Relaxed structures from a DFT study of the reaction SiH4(g) → SiH3* + H* (dissociative adsorption) at the two atoms of one dimer (bare Si and bare Si) on clean Si(001)-2×1, with one Sn atom just under the site

They can include metastable forms and reference structures, such as a clean host or a free molecule. Learned potentials proposed many of the starting structures, and made any amorphous part.

A slab (H36Si112Sn), relaxed in r2SCAN+rVV10 with the first 64 atoms held:
149
Lattice="15.3748 0 0 0 15.3748 0 0 0 25" pbc="T T F"
H 1.922 0.789 6
H 5.766 0.789 6
H 9.609 0.789 6
H 13.453 0.789 6
H 1.922 3.055 6
H 5.766 3.055 6
H 9.609 3.055 6
H 13.453 3.055 6
H 1.922 4.633 6
H 5.766 4.633 6
H 9.609 4.633 6
H 13.453 4.633 6
H 1.922 6.899 6
H 5.766 6.899 6
H 9.609 6.899 6
H 13.453 6.899 6
H 1.922 8.476 6
H 5.766 8.476 6
H 9.609 8.476 6
H 13.453 8.476 6
H 1.922 10.742 6
H 5.766 10.742 6
H 9.609 10.742 6
H 13.453 10.742 6
H 1.922 12.32 6
H 5.766 12.32 6
H 9.609 12.32 6
H 13.453 12.32 6
H 1.922 14.586 6
H 5.766 14.586 6
H 9.609 14.586 6
H 13.453 14.586 6
Si 1.922 1.922 6.968
Si 5.766 1.922 6.968
Si 9.609 1.922 6.968
Si 13.453 1.922 6.968
Si 1.922 5.766 6.968
Si 5.766 5.766 6.968
Si 9.609 5.766 6.968
Si 13.453 5.766 6.968
Si 1.922 9.609 6.968
Si 5.766 9.609 6.968
Si 9.609 9.609 6.968
Si 13.453 9.609 6.968
Si 1.922 13.453 6.968
Si 5.766 13.453 6.968
Si 9.609 13.453 6.968
Si 13.453 13.453 6.968
Si 0 1.922 8.327
Si 3.844 1.922 8.327
Si 7.687 1.922 8.327
Si 11.531 1.922 8.327
Si 0 5.766 8.327
Si 3.844 5.766 8.327
Si 7.687 5.766 8.327
Si 11.531 5.766 8.327
Si 0 9.609 8.327
Si 3.844 9.609 8.327
Si 7.687 9.609 8.327
Si 11.531 9.609 8.327
Si 0 13.453 8.327
Si 3.844 13.453 8.327
Si 7.687 13.453 8.327
Si 11.531 13.453 8.327
Si 3.915 0.001 9.685
Si 7.675 0.001 9.688
Si 11.594 -0.001 9.683
Si 15.364 -0.001 9.683
Si 3.851 3.838 9.681
Si 7.629 3.848 9.693
Si 11.545 3.841 9.683
Si 15.303 3.843 9.68
Si 3.898 7.691 9.676
Si 7.671 7.684 9.691
Si 11.592 7.689 9.68
Si 15.348 7.688 9.683
Si 3.867 11.529 9.689
Si 7.629 11.53 9.685
Si 11.553 11.535 9.679
Si 15.318 11.532 9.679
Si 9.642 0.01 10.948
Si 1.88 3.837 10.938
Si 1.942 7.688 10.934
Si 9.645 7.693 10.946
Si 1.896 11.528 10.942
Si 9.59 11.539 10.937
Si 1.959 15.373 10.94
Si 9.589 3.861 10.955
Si 5.722 3.829 11.136
Si 13.418 3.846 11.141
Si 5.778 7.698 11.132
Si 13.474 7.684 11.144
Si 13.431 11.536 11.13
Si 13.487 15.37 11.134
Si 5.801 0.003 11.152
Si 5.744 11.523 11.151
Si 1.924 1.919 12.271
Si 9.619 1.935 12.275
Si 1.862 5.765 12.253
Si 9.652 5.781 12.276
Si 1.925 9.604 12.27
Si 9.631 9.622 12.259
Si 1.926 13.451 12.267
Si 9.612 13.457 12.272
Si 13.46 1.916 12.535
Si 5.617 5.768 12.498
Si 13.455 9.62 12.533
Si 13.457 13.451 12.545
Si 5.781 1.924 12.574
Si 13.424 5.762 12.56
Si 5.781 9.599 12.57
Si 5.77 13.449 12.554
Si 3.74 1.813 13.813
Si 11.446 1.815 13.793
Si 0.102 2.022 13.8
Si 7.826 1.981 13.828
Si 0.069 5.651 13.8
Si 3.649 5.877 13.787
Si 11.421 5.886 13.839
Si 3.739 9.492 13.81
Si 11.447 9.505 13.8
Si 0.099 9.719 13.793
Si 7.847 9.729 13.781
Si 0.109 13.343 13.8
Si 7.792 13.319 13.814
Si 3.741 13.557 13.806
Si 11.433 13.554 13.802
Sn 7.71 5.624 13.993
Si 2.82 3.832 14.534
Si 0.954 7.682 14.529
Si 2.854 11.527 14.534
Si 10.547 11.526 14.531
Si 8.703 15.322 14.516
Si 0.99 15.371 14.54
Si 10.569 3.824 14.568
Si 8.72 7.828 14.83
Si 0.6 3.838 15.261
Si 3.173 7.682 15.268
Si 11.05 7.729 15.341
Si 0.631 11.527 15.257
Si 8.321 11.519 15.264
Si 3.214 15.371 15.266
Si 10.92 15.372 15.255
Si 8.419 3.612 15.476
H 5.962 9.055 16.264
H 8.175 8.1 16.558
H 6.244 6.727 17.038
Si 6.725 8.12 17.11
H 6.879 8.598 18.502

A slab (H36Si112Sn), relaxed in r2SCAN+rVV10 with the first 64 atoms held:
149
Lattice="15.3748 0 0 0 15.3748 0 0 0 25" pbc="T T F"
H 1.922 0.789 6
H 5.766 0.789 6
H 9.609 0.789 6
H 13.453 0.789 6
H 1.922 3.055 6
H 5.766 3.055 6
H 9.609 3.055 6
H 13.453 3.055 6
H 1.922 4.633 6
H 5.766 4.633 6
H 9.609 4.633 6
H 13.453 4.633 6
H 1.922 6.899 6
H 5.766 6.899 6
H 9.609 6.899 6
H 13.453 6.899 6
H 1.922 8.476 6
H 5.766 8.476 6
H 9.609 8.476 6
H 13.453 8.476 6
H 1.922 10.742 6
H 5.766 10.742 6
H 9.609 10.742 6
H 13.453 10.742 6
H 1.922 12.32 6
H 5.766 12.32 6
H 9.609 12.32 6
H 13.453 12.32 6
H 1.922 14.586 6
H 5.766 14.586 6
H 9.609 14.586 6
H 13.453 14.586 6
Si 1.922 1.922 6.968
Si 5.766 1.922 6.968
Si 9.609 1.922 6.968
Si 13.453 1.922 6.968
Si 1.922 5.766 6.968
Si 5.766 5.766 6.968
Si 9.609 5.766 6.968
Si 13.453 5.766 6.968
Si 1.922 9.609 6.968
Si 5.766 9.609 6.968
Si 9.609 9.609 6.968
Si 13.453 9.609 6.968
Si 1.922 13.453 6.968
Si 5.766 13.453 6.968
Si 9.609 13.453 6.968
Si 13.453 13.453 6.968
Si 0 1.922 8.327
Si 3.844 1.922 8.327
Si 7.687 1.922 8.327
Si 11.531 1.922 8.327
Si 0 5.766 8.327
Si 3.844 5.766 8.327
Si 7.687 5.766 8.327
Si 11.531 5.766 8.327
Si 0 9.609 8.327
Si 3.844 9.609 8.327
Si 7.687 9.609 8.327
Si 11.531 9.609 8.327
Si 0 13.453 8.327
Si 3.844 13.453 8.327
Si 7.687 13.453 8.327
Si 11.531 13.453 8.327
Si 3.915 0.001 9.685
Si 7.674 0.001 9.688
Si 11.595 -0.001 9.682
Si 15.364 -0.001 9.683
Si 3.851 3.838 9.68
Si 7.629 3.849 9.693
Si 11.546 3.842 9.683
Si 15.304 3.843 9.68
Si 3.897 7.691 9.677
Si 7.671 7.684 9.692
Si 11.591 7.689 9.681
Si 15.349 7.689 9.682
Si 3.866 11.529 9.688
Si 7.628 11.53 9.686
Si 11.551 11.534 9.681
Si 15.317 11.532 9.679
Si 1.959 -0.001 10.94
Si 9.642 0.009 10.946
Si 1.881 3.837 10.938
Si 1.941 7.689 10.935
Si 9.644 7.692 10.949
Si 1.895 11.528 10.942
Si 9.587 11.536 10.941
Si 9.59 3.862 10.955
Si 5.723 3.829 11.135
Si 13.42 3.847 11.141
Si 5.778 7.698 11.132
Si 13.475 7.685 11.144
Si 5.743 11.523 11.15
Si 13.431 11.536 11.131
Si 13.487 15.371 11.133
Si 5.801 0.003 11.151
Si 1.926 1.919 12.271
Si 9.623 1.935 12.27
Si 1.861 5.764 12.254
Si 9.655 5.78 12.281
Si 1.922 9.605 12.27
Si 9.628 9.619 12.266
Si 1.926 13.451 12.266
Si 9.613 13.459 12.272
Si 13.461 1.916 12.533
Si 5.616 5.767 12.498
Si 13.458 9.62 12.533
Si 13.457 13.452 12.545
Si 5.781 1.923 12.572
Si 13.429 5.764 12.56
Si 5.778 9.6 12.568
Si 5.77 13.449 12.553
Si 3.741 1.814 13.813
Si 11.447 1.816 13.79
Si 0.103 2.023 13.8
Si 7.829 1.976 13.819
Si 0.073 5.659 13.805
Si 3.649 5.877 13.785
Si 11.427 5.888 13.842
Si 3.738 9.495 13.808
Si 11.45 9.509 13.802
Si 0.1 9.717 13.8
Si 7.837 9.727 13.786
Si 0.109 13.345 13.799
Si 7.792 13.317 13.812
Si 3.74 13.557 13.805
Si 11.433 13.558 13.803
Sn 7.709 5.616 13.994
Si 2.82 3.833 14.534
Si 0.967 7.686 14.541
Si 2.852 11.527 14.534
Si 10.547 11.529 14.53
Si 8.704 15.319 14.512
Si 0.99 15.373 14.538
Si 10.576 3.826 14.569
Si 8.724 7.824 14.827
Si 10.921 0 15.256
Si 0.6 3.84 15.259
Si 3.192 7.685 15.269
Si 11.052 7.732 15.34
Si 0.63 11.53 15.258
Si 8.32 11.521 15.263
Si 3.214 15.371 15.264
Si 8.423 3.599 15.472
H 8.013 8.29 16.424
H 6.139 6.921 17.103
Si 7.494 7.333 17.523
H 8.441 6.21 17.642
H 7.487 8.204 18.719

A slab (H36Si112Sn), relaxed in r2SCAN+rVV10 with the first 64 atoms held:
149
Lattice="15.3748 0 0 0 15.3748 0 0 0 25" pbc="T T F"
H 1.922 0.789 6
H 5.766 0.789 6
H 9.609 0.789 6
H 13.453 0.789 6
H 1.922 3.055 6
H 5.766 3.055 6
H 9.609 3.055 6
H 13.453 3.055 6
H 1.922 4.633 6
H 5.766 4.633 6
H 9.609 4.633 6
H 13.453 4.633 6
H 1.922 6.899 6
H 5.766 6.899 6
H 9.609 6.899 6
H 13.453 6.899 6
H 1.922 8.476 6
H 5.766 8.476 6
H 9.609 8.476 6
H 13.453 8.476 6
H 1.922 10.742 6
H 5.766 10.742 6
H 9.609 10.742 6
H 13.453 10.742 6
H 1.922 12.32 6
H 5.766 12.32 6
H 9.609 12.32 6
H 13.453 12.32 6
H 1.922 14.586 6
H 5.766 14.586 6
H 9.609 14.586 6
H 13.453 14.586 6
Si 1.922 1.922 6.968
Si 5.766 1.922 6.968
Si 9.609 1.922 6.968
Si 13.453 1.922 6.968
Si 1.922 5.766 6.968
Si 5.766 5.766 6.968
Si 9.609 5.766 6.968
Si 13.453 5.766 6.968
Si 1.922 9.609 6.968
Si 5.766 9.609 6.968
Si 9.609 9.609 6.968
Si 13.453 9.609 6.968
Si 1.922 13.453 6.968
Si 5.766 13.453 6.968
Si 9.609 13.453 6.968
Si 13.453 13.453 6.968
Si 0 1.922 8.327
Si 3.844 1.922 8.327
Si 7.687 1.922 8.327
Si 11.531 1.922 8.327
Si 0 5.766 8.327
Si 3.844 5.766 8.327
Si 7.687 5.766 8.327
Si 11.531 5.766 8.327
Si 0 9.609 8.327
Si 3.844 9.609 8.327
Si 7.687 9.609 8.327
Si 11.531 9.609 8.327
Si 0 13.453 8.327
Si 3.844 13.453 8.327
Si 7.687 13.453 8.327
Si 11.531 13.453 8.327
Si 3.915 0.001 9.685
Si 7.674 0.001 9.688
Si 11.595 -0.001 9.682
Si 15.364 -0.001 9.683
Si 3.851 3.838 9.68
Si 7.629 3.848 9.692
Si 11.546 3.842 9.683
Si 15.304 3.843 9.679
Si 3.898 7.691 9.677
Si 7.671 7.684 9.692
Si 11.591 7.689 9.682
Si 15.349 7.689 9.683
Si 3.866 11.529 9.688
Si 7.628 11.53 9.685
Si 11.553 11.534 9.68
Si 15.317 11.532 9.678
Si 1.959 -0.001 10.941
Si 9.642 0.01 10.948
Si 1.881 3.837 10.936
Si 1.942 7.689 10.934
Si 9.644 7.693 10.95
Si 1.895 11.529 10.941
Si 9.588 11.538 10.938
Si 9.589 3.862 10.955
Si 5.723 3.828 11.135
Si 13.42 3.847 11.141
Si 5.779 7.698 11.134
Si 13.474 7.685 11.144
Si 5.743 11.524 11.15
Si 13.432 11.534 11.131
Si 13.487 15.37 11.133
Si 5.801 0.004 11.152
Si 1.925 1.919 12.271
Si 9.62 1.936 12.274
Si 1.862 5.764 12.251
Si 9.648 5.779 12.279
Si 1.925 9.606 12.268
Si 9.628 9.623 12.263
Si 1.925 13.451 12.267
Si 9.611 13.457 12.272
Si 13.462 1.915 12.532
Si 5.617 5.765 12.499
Si 13.459 9.618 12.535
Si 13.458 13.45 12.544
Si 5.781 1.924 12.575
Si 13.429 5.764 12.561
Si 5.779 9.601 12.569
Si 5.768 13.45 12.553
Si 3.739 1.816 13.814
Si 11.449 1.813 13.79
Si 0.102 2.023 13.799
Si 7.828 1.977 13.827
Si 0.074 5.657 13.803
Si 3.648 5.877 13.785
Si 11.424 5.882 13.836
Si 3.739 9.494 13.808
Si 11.449 9.509 13.801
Si 0.104 9.717 13.797
Si 7.839 9.733 13.785
Si 0.109 13.342 13.799
Si 7.791 13.319 13.813
Si 3.739 13.556 13.805
Si 11.434 13.554 13.801
Sn 7.705 5.612 14.001
Si 2.817 3.834 14.536
Si 0.972 7.684 14.538
Si 2.851 11.526 14.535
Si 10.545 11.528 14.533
Si 8.706 15.319 14.514
Si 0.986 15.371 14.538
Si 10.575 3.821 14.569
Si 8.708 7.822 14.822
Si 0.595 3.839 15.262
Si 3.196 7.683 15.271
Si 11.037 7.726 15.324
Si 0.628 11.528 15.261
Si 8.317 11.523 15.267
Si 3.21 15.371 15.262
Si 10.923 15.371 15.255
Si 8.425 3.602 15.481
H 7.882 8.124 16.395
Si 8.423 8.168 17.847
H 9.412 9.254 17.938
H 8.976 6.827 18.114
H 7.195 8.441 18.629
